Relaxed structures: bilayer VSiTe3

The layers stand free in vacuum.

One layer alone (2 Si, 6 Te and 2 V atoms), relaxed in r2SCAN+rVV10:
10
Lattice="6.8582 0 0 -3.4291 5.9394 0 0 0 25.92" pbc="T T F"
Te 2.208 0.136 14.661
Te 5.636 1.844 14.661
Te 2.443 3.959 14.661
Si 0 3.96 15.258
V 0 0 16.394
V 3.429 1.98 16.399
Si 0 3.96 17.536
Te 4.652 0.136 18.131
Te 1.221 1.843 18.131
Te 4.415 3.96 18.131
